Relaxed structures from a DFT study of S on Ir's site at the 1/2⟨110⟩ edge dislocation in Ir (Fm-3m)

They can include metastable forms and reference structures, such as a clean host or a free molecule. Learned potentials proposed many of the starting structures, and made any amorphous part.

The defect in the dipole's cell (Ir743S), relaxed in PBEsol with the first 492 atoms held:
744
Lattice="42.242 0 0 0.0701 26.5451 2.3458 0 0 9.383" pbc="T T T"
Ir 19.674 1.133 0.743
Ir 2.668 1.22 0.73
Ir 16.853 1.278 0.72
Ir 5.489 1.352 0.706
Ir 8.315 1.439 0.677
Ir 11.181 1.449 0.669
Ir 14.026 1.4 0.69
Ir 28.224 7.383 0.734
Ir 30.926 7.353 0.733
Ir 33.63 7.372 0.733
Ir 36.332 7.435 0.734
Ir 25.526 7.457 0.736
Ir 39.026 7.532 0.736
Ir 22.84 7.565 0.741
Ir 41.702 7.654 0.747
Ir 42.103 1.085 0.75
Ir 20.177 7.7 0.76
Ir 2.107 7.796 0.775
Ir 17.555 7.863 0.803
Ir 4.707 7.96 0.83
Ir 7.276 8.044 0.896
Ir 9.841 8.022 0.949
Ir 12.414 8.031 0.931
Ir 14.977 8.009 0.867
Ir 6.8 3.602 1.431
Ir 9.733 3.622 1.377
Ir 12.665 3.618 1.392
Ir 21.181 3.238 1.515
Ir 40.616 3.198 1.523
Ir 1.162 3.329 1.503
Ir 18.383 3.382 1.49
Ir 3.962 3.468 1.474
Ir 15.565 3.534 1.456
Ir 26.924 9.634 1.507
Ir 29.598 9.582 1.502
Ir 32.273 9.576 1.502
Ir 34.949 9.616 1.505
Ir 24.257 9.728 1.515
Ir 37.622 9.698 1.511
Ir 40.283 9.813 1.522
Ir 0.686 9.95 1.541
Ir 21.604 9.854 1.529
Ir 18.97 10.005 1.554
Ir 3.313 10.1 1.57
Ir 5.931 10.223 1.606
Ir 13.737 10.248 1.623
Ir 16.351 10.158 1.589
Ir 8.541 10.271 1.633
Ir 11.137 10.272 1.638
Ir 0.492 16.664 1.564
Ir 19.172 16.71 1.567
Ir 3.149 16.787 1.577
Ir 16.514 16.827 1.579
Ir 5.818 16.881 1.584
Ir 8.494 16.936 1.588
Ir 11.169 16.945 1.59
Ir 13.844 16.908 1.586
Ir 8.284 5.759 2.011
Ir 11.192 5.761 1.983
Ir 14.15 5.728 2.069
Ir 17.116 5.632 2.23
Ir 5.264 5.703 2.182
Ir 25.435 5.249 2.306
Ir 36.393 5.227 2.308
Ir 39.138 5.327 2.3
Ir 22.684 5.359 2.296
Ir 41.892 5.447 2.288
Ir 19.923 5.49 2.277
Ir 2.424 5.579 2.26
Ir 25.635 11.898 2.285
Ir 36.253 11.873 2.282
Ir 22.99 12.017 2.301
Ir 38.904 11.98 2.296
Ir 41.544 12.115 2.315
Ir 20.355 12.164 2.323
Ir 1.937 12.261 2.339
Ir 1.424 25.523 2.329
Ir 4.221 25.648 2.309
Ir 18.241 25.573 2.321
Ir 7.017 25.749 2.291
Ir 15.44 25.696 2.301
Ir 9.823 25.798 2.282
Ir 12.638 25.779 2.285
Ir 17.726 12.317 2.352
Ir 4.569 12.395 2.368
Ir 15.094 12.433 2.383
Ir 7.204 12.476 2.398
Ir 9.835 12.503 2.415
Ir 12.462 12.49 2.409
Ir 1.739 18.95 2.353
Ir 17.926 18.993 2.353
Ir 4.428 19.056 2.357
Ir 7.128 19.131 2.358
Ir 15.235 19.091 2.356
Ir 9.832 19.166 2.358
Ir 12.534 19.152 2.358
Ir 6.901 1.404 3.036
Ir 12.611 1.437 3.022
Ir 9.741 1.451 3.015
Ir 40.702 1.019 3.105
Ir 21.08 1.062 3.099
Ir 1.263 1.153 3.086
Ir 18.266 1.205 3.077
Ir 4.078 1.289 3.065
Ir 15.44 1.345 3.052
Ir 26.874 7.415 3.08
Ir 29.575 7.362 3.079
Ir 32.278 7.357 3.079
Ir 34.981 7.399 3.079
Ir 24.181 7.507 3.083
Ir 37.68 7.48 3.08
Ir 21.505 7.63 3.094
Ir 40.367 7.59 3.086
Ir 0.788 7.722 3.104
Ir 18.86 7.777 3.123
Ir 3.413 7.877 3.145
Ir 21.742 14.33 3.109
Ir 40.161 14.284 3.102
Ir 0.554 14.429 3.126
Ir 19.109 14.479 3.132
Ir 3.196 14.561 3.144
Ir 16.465 14.604 3.149
Ir 0.226 21.094 3.146
Ir 19.435 21.139 3.143
Ir 2.979 21.211 3.135
Ir 5.723 21.307 3.128
Ir 13.938 21.339 3.125
Ir 16.682 21.254 3.132
Ir 8.463 21.368 3.123
Ir 11.2 21.38 3.123
Ir 16.264 7.949 3.179
Ir 5.994 8.019 3.209
Ir 13.695 8.034 3.247
Ir 5.849 14.661 3.157
Ir 8.505 14.715 3.168
Ir 11.159 14.723 3.171
Ir 13.813 14.687 3.163
Ir 8.557 8.041 3.273
Ir 11.129 8.018 3.297
Ir 8.262 3.624 3.741
Ir 11.193 3.619 3.722
Ir 19.783 3.308 3.849
Ir 2.56 3.398 3.836
Ir 5.374 3.54 3.803
Ir 16.979 3.456 3.82
Ir 14.134 3.597 3.773
Ir 28.261 9.602 3.85
Ir 30.936 9.573 3.847
Ir 33.611 9.59 3.849
Ir 39.225 3.137 3.877
Ir 22.576 3.172 3.871
Ir 42.009 3.262 3.859
Ir 25.59 9.676 3.856
Ir 36.286 9.652 3.853
Ir 22.928 9.787 3.867
Ir 38.954 9.752 3.861
Ir 20.285 9.927 3.886
Ir 41.608 9.879 3.876
Ir 2.001 10.024 3.9
Ir 17.659 10.085 3.916
Ir 4.623 10.17 3.934
Ir 20.495 16.641 3.904
Ir 41.413 16.594 3.9
Ir 1.818 16.728 3.917
Ir 4.482 16.838 3.927
Ir 17.845 16.773 3.92
Ir 7.156 16.914 3.933
Ir 9.832 16.946 3.935
Ir 12.507 16.933 3.934
Ir 15.18 16.873 3.929
Ir 1.507 23.342 3.911
Ir 18.154 23.39 3.906
Ir 4.286 23.459 3.897
Ir 7.058 23.548 3.886
Ir 15.374 23.501 3.892
Ir 9.83 23.593 3.882
Ir 12.601 23.575 3.884
Ir 15.043 10.213 3.953
Ir 7.238 10.257 3.968
Ir 9.84 10.274 3.984
Ir 12.435 10.265 3.979
Ir 9.744 5.763 4.33
Ir 6.777 5.737 4.43
Ir 12.648 5.752 4.35
Ir 15.676 5.691 4.517
Ir 24.061 5.301 4.647
Ir 37.765 5.274 4.65
Ir 21.305 5.423 4.634
Ir 40.514 5.385 4.641
Ir 1.031 5.513 4.623
Ir 3.833 5.646 4.58
Ir 18.526 5.561 4.604
Ir 37.58 11.921 4.634
Ir 24.311 11.953 4.638
Ir 5.619 25.703 4.646
Ir 14.04 25.745 4.637
Ir 8.418 25.781 4.63
Ir 11.232 25.798 4.628
Ir 26.807 5.205 4.655
Ir 35.022 5.188 4.657
Ir 40.225 12.045 4.651
Ir 21.671 12.089 4.657
Ir 0.62 12.187 4.672
Ir 19.04 12.241 4.683
Ir 3.253 12.332 4.699
Ir 5.886 12.443 4.729
Ir 16.41 12.382 4.713
Ir 13.778 12.468 4.744
Ir 0.401 18.888 4.692
Ir 19.265 18.933 4.693
Ir 3.081 19.006 4.701
Ir 16.582 19.046 4.701
Ir 5.777 19.098 4.703
Ir 13.885 19.127 4.703
Ir 8.48 19.154 4.704
Ir 11.183 19.165 4.704
Ir 19.644 25.504 4.677
Ir 42.266 25.457 4.684
Ir 2.823 25.587 4.665
Ir 16.84 25.638 4.656
Ir 8.52 12.495 4.755
Ir 11.148 12.501 4.761
Ir 19.675 1.132 5.434
Ir 42.103 1.085 5.442
Ir 2.668 1.22 5.422
Ir 16.853 1.279 5.411
Ir 5.489 1.353 5.398
Ir 8.315 1.439 5.369
Ir 11.181 1.449 5.36
Ir 14.027 1.4 5.381
Ir 28.224 7.383 5.425
Ir 30.926 7.353 5.424
Ir 33.63 7.372 5.425
Ir 36.332 7.435 5.425
Ir 25.526 7.457 5.427
Ir 39.026 7.532 5.428
Ir 22.84 7.565 5.433
Ir 41.702 7.653 5.439
Ir 20.177 7.7 5.451
Ir 2.107 7.796 5.467
Ir 17.555 7.863 5.494
Ir 4.706 7.96 5.521
Ir 20.427 14.406 5.467
Ir 41.478 14.357 5.46
Ir 1.874 14.498 5.481
Ir 17.789 14.546 5.487
Ir 4.521 14.617 5.497
Ir 7.177 14.694 5.509
Ir 9.832 14.725 5.517
Ir 12.485 14.711 5.514
Ir 15.139 14.652 5.502
Ir 1.604 21.155 5.486
Ir 18.057 21.2 5.483
Ir 4.352 21.263 5.477
Ir 7.094 21.343 5.471
Ir 15.309 21.3 5.474
Ir 9.832 21.38 5.468
Ir 12.568 21.366 5.469
Ir 7.276 8.044 5.588
Ir 9.841 8.022 5.641
Ir 12.414 8.031 5.622
Ir 14.977 8.009 5.559
Ir 15.564 3.534 6.148
Ir 6.8 3.602 6.122
Ir 9.733 3.622 6.068
Ir 12.665 3.618 6.084
Ir 21.181 3.238 6.207
Ir 40.616 3.198 6.214
Ir 1.162 3.329 6.194
Ir 18.384 3.381 6.181
Ir 3.962 3.468 6.166
Ir 26.924 9.634 6.198
Ir 29.598 9.582 6.194
Ir 32.273 9.576 6.193
Ir 34.949 9.616 6.197
Ir 24.257 9.728 6.206
Ir 37.622 9.698 6.203
Ir 40.283 9.813 6.213
Ir 0.686 9.95 6.232
Ir 21.604 9.854 6.221
Ir 18.97 10.005 6.245
Ir 2.897 23.403 6.249
Ir 16.763 23.449 6.244
Ir 5.673 23.508 6.236
Ir 13.988 23.544 6.232
Ir 8.444 23.577 6.229
Ir 11.215 23.592 6.228
Ir 3.313 10.1 6.262
Ir 5.931 10.223 6.298
Ir 13.737 10.248 6.314
Ir 16.351 10.158 6.28
Ir 8.541 10.271 6.324
Ir 11.137 10.272 6.33
Ir 0.492 16.664 6.256
Ir 19.172 16.71 6.259
Ir 3.149 16.787 6.269
Ir 16.514 16.827 6.271
Ir 5.818 16.881 6.276
Ir 8.494 16.936 6.28
Ir 11.169 16.945 6.281
Ir 13.844 16.908 6.277
Ir 0.115 23.28 6.266
Ir 19.548 23.326 6.261
Ir 8.284 5.759 6.702
Ir 11.192 5.761 6.675
Ir 14.15 5.728 6.76
Ir 17.116 5.632 6.922
Ir 5.264 5.703 6.873
Ir 25.435 5.249 6.998
Ir 36.393 5.227 7
Ir 39.138 5.327 6.992
Ir 22.684 5.359 6.987
Ir 41.892 5.447 6.98
Ir 19.923 5.49 6.968
Ir 2.424 5.579 6.952
Ir 25.635 11.898 6.976
Ir 36.253 11.873 6.973
Ir 22.99 12.017 6.993
Ir 38.904 11.98 6.988
Ir 41.544 12.115 7.006
Ir 20.355 12.164 7.015
Ir 1.936 12.261 7.031
Ir 17.726 12.317 7.043
Ir 1.739 18.95 7.044
Ir 17.926 18.993 7.044
Ir 4.428 19.056 7.048
Ir 7.128 19.131 7.049
Ir 15.235 19.091 7.048
Ir 9.832 19.166 7.05
Ir 12.534 19.152 7.049
Ir 1.424 25.523 7.02
Ir 4.221 25.648 7.001
Ir 18.241 25.573 7.013
Ir 7.017 25.749 6.983
Ir 15.441 25.696 6.992
Ir 9.823 25.798 6.973
Ir 12.638 25.779 6.977
Ir 4.569 12.395 7.059
Ir 15.094 12.433 7.075
Ir 7.204 12.476 7.089
Ir 9.835 12.503 7.106
Ir 12.462 12.49 7.101
Ir 15.44 1.345 7.743
Ir 6.901 1.405 7.728
Ir 12.611 1.437 7.714
Ir 9.741 1.451 7.706
Ir 40.702 1.019 7.797
Ir 21.08 1.062 7.791
Ir 1.264 1.153 7.778
Ir 18.266 1.205 7.769
Ir 4.078 1.289 7.756
Ir 26.874 7.415 7.772
Ir 29.575 7.362 7.77
Ir 32.278 7.357 7.77
Ir 34.981 7.399 7.771
Ir 24.181 7.507 7.775
Ir 37.68 7.48 7.772
Ir 21.505 7.63 7.786
Ir 40.367 7.59 7.777
Ir 0.788 7.722 7.796
Ir 18.86 7.777 7.815
Ir 3.413 7.877 7.837
Ir 21.742 14.33 7.801
Ir 40.161 14.284 7.794
Ir 0.554 14.429 7.817
Ir 19.109 14.479 7.824
Ir 3.196 14.561 7.835
Ir 16.465 14.604 7.841
Ir 5.849 14.661 7.849
Ir 0.226 21.094 7.838
Ir 19.435 21.139 7.835
Ir 2.979 21.211 7.827
Ir 5.723 21.307 7.819
Ir 13.938 21.339 7.817
Ir 16.682 21.254 7.824
Ir 8.463 21.368 7.815
Ir 11.2 21.38 7.814
Ir 16.264 7.949 7.87
Ir 5.994 8.019 7.9
Ir 13.695 8.034 7.938
Ir 8.505 14.715 7.86
Ir 11.159 14.723 7.863
Ir 13.813 14.687 7.855
Ir 8.558 8.041 7.964
Ir 11.129 8.018 7.988
Ir 8.262 3.625 8.433
Ir 11.194 3.619 8.413
Ir 19.783 3.308 8.541
Ir 2.56 3.398 8.527
Ir 5.374 3.54 8.494
Ir 16.979 3.456 8.511
Ir 14.134 3.597 8.465
Ir 28.261 9.602 8.542
Ir 30.935 9.573 8.539
Ir 33.611 9.59 8.54
Ir 25.59 9.676 8.547
Ir 36.286 9.652 8.545
Ir 39.225 3.137 8.568
Ir 22.576 3.172 8.562
Ir 42.009 3.262 8.551
Ir 22.928 9.787 8.558
Ir 38.954 9.752 8.553
Ir 20.285 9.927 8.577
Ir 41.608 9.879 8.567
Ir 2.001 10.024 8.591
Ir 17.659 10.085 8.608
Ir 4.623 10.17 8.625
Ir 15.043 10.213 8.644
Ir 20.495 16.641 8.596
Ir 41.413 16.594 8.592
Ir 1.818 16.728 8.609
Ir 4.482 16.838 8.619
Ir 17.845 16.773 8.612
Ir 7.156 16.914 8.624
Ir 9.832 16.946 8.627
Ir 12.507 16.933 8.625
Ir 15.18 16.873 8.62
Ir 1.507 23.342 8.603
Ir 18.154 23.39 8.598
Ir 4.286 23.459 8.588
Ir 7.058 23.548 8.577
Ir 15.374 23.501 8.583
Ir 9.83 23.593 8.574
Ir 12.601 23.575 8.575
Ir 7.238 10.257 8.659
Ir 9.84 10.274 8.675
Ir 12.435 10.265 8.671
Ir 9.744 5.764 9.022
Ir 12.648 5.752 9.041
Ir 6.776 5.737 9.122
Ir 15.676 5.691 9.209
Ir 26.807 5.205 9.347
Ir 35.022 5.188 9.348
Ir 24.061 5.301 9.339
Ir 37.765 5.274 9.342
Ir 21.305 5.423 9.326
Ir 40.515 5.385 9.332
Ir 1.031 5.513 9.315
Ir 3.833 5.646 9.271
Ir 18.526 5.561 9.295
Ir 37.58 11.921 9.326
Ir 24.311 11.953 9.33
Ir 40.225 12.045 9.342
Ir 21.671 12.089 9.349
Ir 16.84 25.638 9.348
Ir 5.619 25.703 9.337
Ir 14.04 25.745 9.329
Ir 8.418 25.781 9.322
Ir 11.232 25.798 9.319
Ir 0.62 12.187 9.363
Ir 19.04 12.241 9.374
Ir 3.253 12.332 9.39
Ir 5.886 12.443 9.421
Ir 16.41 12.382 9.404
Ir 8.52 12.495 9.446
Ir 13.777 12.468 9.436
Ir 0.401 18.888 9.384
Ir 19.265 18.933 9.385
Ir 3.081 19.006 9.393
Ir 16.582 19.046 9.392
Ir 5.777 19.098 9.395
Ir 13.885 19.127 9.395
Ir 8.48 19.154 9.395
Ir 11.183 19.165 9.395
Ir 19.644 25.504 9.369
Ir 42.266 25.457 9.375
Ir 2.823 25.587 9.356
Ir 11.148 12.501 9.452
Ir 20.427 14.406 10.159
Ir 41.478 14.357 10.152
Ir 1.874 14.498 10.172
Ir 17.789 14.546 10.179
Ir 4.521 14.617 10.188
Ir 7.177 14.694 10.201
Ir 9.832 14.725 10.209
Ir 12.485 14.711 10.206
Ir 15.139 14.652 10.194
Ir 1.604 21.155 10.178
Ir 18.057 21.2 10.175
Ir 4.352 21.263 10.168
Ir 7.094 21.343 10.162
Ir 15.309 21.3 10.166
Ir 9.832 21.38 10.16
Ir 12.568 21.366 10.161
Ir 2.897 23.403 10.941
Ir 16.763 23.449 10.936
Ir 5.673 23.508 10.928
Ir 13.988 23.544 10.924
Ir 8.444 23.577 10.92
Ir 11.215 23.592 10.92
Ir 0.115 23.28 10.957
Ir 19.548 23.326 10.952
Ir 30.899 0.621 0.75
Ir 28.104 0.704 0.751
Ir 33.693 0.693 0.753
Ir 36.521 0.847 0.762
Ir 25.272 0.872 0.759
Ir 22.474 1.006 0.756
Ir 39.314 0.969 0.761
Ir 29.53 2.896 1.522
Ir 32.283 2.891 1.523
Ir 26.764 2.982 1.521
Ir 35.046 2.965 1.523
Ir 23.97 3.116 1.525
Ir 37.836 3.087 1.53
Ir 29.678 16.19 1.519
Ir 32.226 16.182 1.517
Ir 27.068 16.302 1.524
Ir 34.836 16.279 1.521
Ir 24.448 16.425 1.54
Ir 37.458 16.391 1.537
Ir 40.085 16.528 1.552
Ir 21.822 16.572 1.556
Ir 30.916 5.122 2.303
Ir 33.646 5.144 2.304
Ir 28.184 5.154 2.303
Ir 28.285 11.812 2.286
Ir 30.942 11.786 2.281
Ir 33.6 11.799 2.285
Ir 28.542 18.45 2.287
Ir 33.368 18.436 2.283
Ir 25.918 18.596 2.312
Ir 35.992 18.568 2.31
Ir 23.276 18.724 2.337
Ir 38.632 18.686 2.335
Ir 41.299 18.819 2.345
Ir 20.609 18.864 2.346
Ir 29.549 24.921 2.33
Ir 32.378 24.915 2.33
Ir 35.289 25.148 2.35
Ir 26.634 25.168 2.347
Ir 23.822 25.316 2.342
Ir 38.098 25.282 2.346
Ir 21.03 25.445 2.336
Ir 40.882 25.401 2.342
Ir 30.955 19.48 2.364
Ir 29.496 0.661 3.09
Ir 32.302 0.656 3.092
Ir 26.685 0.793 3.099
Ir 35.111 0.775 3.101
Ir 23.875 0.94 3.103
Ir 37.915 0.909 3.108
Ir 29.634 13.996 3.062
Ir 32.261 13.989 3.061
Ir 27.005 14.075 3.076
Ir 34.892 14.054 3.073
Ir 24.375 14.195 3.096
Ir 37.524 14.161 3.091
Ir 37.067 20.844 3.146
Ir 24.84 20.875 3.143
Ir 22.141 21.007 3.137
Ir 39.765 20.966 3.139
Ir 27.549 20.71 3.166
Ir 34.357 20.692 3.171
S 30.954 21.57 3.163
Ir 30.951 16.22 3.846
Ir 28.147 2.933 3.869
Ir 30.906 2.886 3.866
Ir 33.665 2.922 3.871
Ir 36.443 3.03 3.874
Ir 25.366 3.053 3.87
Ir 33.53 16.239 3.852
Ir 28.374 16.254 3.854
Ir 36.146 16.333 3.872
Ir 25.759 16.36 3.875
Ir 23.134 16.496 3.894
Ir 38.772 16.457 3.89
Ir 26.435 22.986 3.923
Ir 35.48 22.963 3.927
Ir 23.671 23.137 3.924
Ir 38.241 23.103 3.927
Ir 40.994 23.221 3.918
Ir 20.914 23.265 3.914
Ir 29.196 22.68 4.052
Ir 32.72 22.672 4.05
Ir 29.612 11.782 4.628
Ir 32.272 11.776 4.627
Ir 34.926 11.838 4.631
Ir 26.96 11.857 4.633
Ir 27.158 18.497 4.65
Ir 29.702 18.463 4.605
Ir 32.209 18.453 4.601
Ir 34.752 18.474 4.647
Ir 29.55 5.128 4.651
Ir 32.281 5.122 4.651
Ir 37.342 18.623 4.67
Ir 24.568 18.657 4.672
Ir 21.934 18.794 4.688
Ir 39.975 18.75 4.686
Ir 30.965 24.934 4.686
Ir 33.858 25.04 4.675
Ir 28.068 25.053 4.673
Ir 25.224 25.243 4.69
Ir 36.698 25.216 4.693
Ir 39.489 25.341 4.689
Ir 22.427 25.38 4.685
Ir 30.899 0.637 5.436
Ir 28.082 0.732 5.45
Ir 25.278 0.87 5.447
Ir 22.474 1.005 5.447
Ir 28.32 14.031 5.413
Ir 30.947 13.979 5.398
Ir 33.575 14.016 5.41
Ir 25.686 14.126 5.433
Ir 36.211 14.098 5.429
Ir 38.843 14.221 5.443
Ir 23.058 14.259 5.448
Ir 33.716 0.72 5.452
Ir 36.516 0.845 5.45
Ir 39.314 0.969 5.452
Ir 26.221 20.797 5.485
Ir 35.683 20.774 5.489
Ir 23.494 20.943 5.49
Ir 38.412 20.907 5.492
Ir 41.123 21.028 5.488
Ir 20.783 21.073 5.486
Ir 29.459 20.71 5.964
Ir 32.464 20.694 5.957
Ir 29.529 2.893 6.218
Ir 32.283 2.888 6.219
Ir 26.757 2.993 6.217
Ir 35.055 2.976 6.221
Ir 23.97 3.115 6.216
Ir 37.835 3.087 6.22
Ir 29.668 16.215 6.199
Ir 32.235 16.206 6.198
Ir 27.059 16.284 6.213
Ir 34.844 16.262 6.21
Ir 24.444 16.426 6.232
Ir 37.461 16.392 6.228
Ir 40.087 16.526 6.243
Ir 21.819 16.57 6.247
Ir 30.977 22.821 6.319
Ir 34.108 22.849 6.279
Ir 27.803 22.863 6.275
Ir 36.859 23.038 6.275
Ir 25.054 23.067 6.272
Ir 22.299 23.204 6.265
Ir 39.612 23.164 6.268
Ir 30.915 5.12 6.997
Ir 33.646 5.146 6.996
Ir 28.184 5.156 6.995
Ir 28.283 11.81 6.975
Ir 30.942 11.788 6.966
Ir 33.601 11.798 6.973
Ir 28.44 18.406 6.983
Ir 33.471 18.39 6.981
Ir 25.879 18.591 6.998
Ir 36.032 18.563 6.996
Ir 23.256 18.726 7.027
Ir 30.956 18.651 6.951
Ir 38.653 18.688 7.025
Ir 41.304 18.818 7.037
Ir 20.604 18.863 7.038
Ir 29.501 25.002 7.009
Ir 32.428 25.002 7.013
Ir 35.281 25.146 7.036
Ir 26.644 25.166 7.033
Ir 23.82 25.315 7.033
Ir 38.099 25.282 7.036
Ir 21.029 25.445 7.028
Ir 40.884 25.401 7.033
Ir 29.628 13.995 7.748
Ir 32.267 13.987 7.747
Ir 29.505 0.649 7.789
Ir 32.292 0.643 7.79
Ir 26.683 0.798 7.796
Ir 35.114 0.78 7.799
Ir 23.877 0.94 7.794
Ir 37.914 0.91 7.798
Ir 34.897 14.045 7.765
Ir 27 14.066 7.768
Ir 24.373 14.194 7.787
Ir 37.527 14.161 7.782
Ir 27.551 20.723 7.832
Ir 34.357 20.705 7.839
Ir 24.853 20.88 7.85
Ir 22.14 21.01 7.833
Ir 39.766 20.969 7.835
Ir 37.055 20.849 7.852
Ir 30.958 20.869 8.305
Ir 30.952 16.173 8.537
Ir 28.149 2.933 8.562
Ir 30.906 2.885 8.563
Ir 33.662 2.921 8.564
Ir 36.446 3.032 8.568
Ir 25.363 3.055 8.565
Ir 28.359 16.232 8.555
Ir 33.544 16.216 8.552
Ir 36.148 16.334 8.569
Ir 25.757 16.363 8.572
Ir 23.135 16.498 8.587
Ir 38.772 16.459 8.583
Ir 29.15 22.798 8.57
Ir 32.765 22.793 8.575
Ir 26.431 23.003 8.625
Ir 35.484 22.98 8.627
Ir 23.667 23.138 8.614
Ir 38.244 23.103 8.617
Ir 40.998 23.222 8.61
Ir 20.91 23.266 8.606
Ir 29.549 5.13 9.341
Ir 32.281 5.125 9.341
Ir 29.612 11.783 9.317
Ir 32.272 11.776 9.317
Ir 34.925 11.841 9.325
Ir 26.961 11.861 9.327
Ir 32.184 18.35 9.337
Ir 29.729 18.359 9.34
Ir 27.177 18.516 9.345
Ir 34.735 18.493 9.341
Ir 30.962 24.949 9.333
Ir 37.34 18.619 9.359
Ir 24.57 18.653 9.362
Ir 21.936 18.796 9.379
Ir 39.973 18.753 9.377
Ir 28.065 25.077 9.38
Ir 33.863 25.065 9.383
Ir 25.22 25.246 9.381
Ir 36.702 25.219 9.384
Ir 39.489 25.342 9.38
Ir 22.426 25.38 9.376
Ir 28.317 14.029 10.107
Ir 30.947 13.971 10.092
Ir 33.578 14.015 10.105
Ir 25.687 14.13 10.125
Ir 36.211 14.103 10.121
Ir 38.842 14.221 10.135
Ir 23.059 14.259 10.14
Ir 28.983 20.67 10.185
Ir 32.925 20.662 10.189
Ir 26.23 20.816 10.19
Ir 35.677 20.792 10.193
Ir 23.487 20.939 10.177
Ir 38.42 20.902 10.179
Ir 41.133 21.028 10.179
Ir 20.773 21.072 10.177
Ir 30.957 22.565 10.522
Ir 27.827 22.906 10.989
Ir 34.09 22.89 10.991
Ir 36.866 23.039 10.964
Ir 25.047 23.068 10.961
Ir 22.298 23.202 10.955
Ir 39.612 23.162 10.958
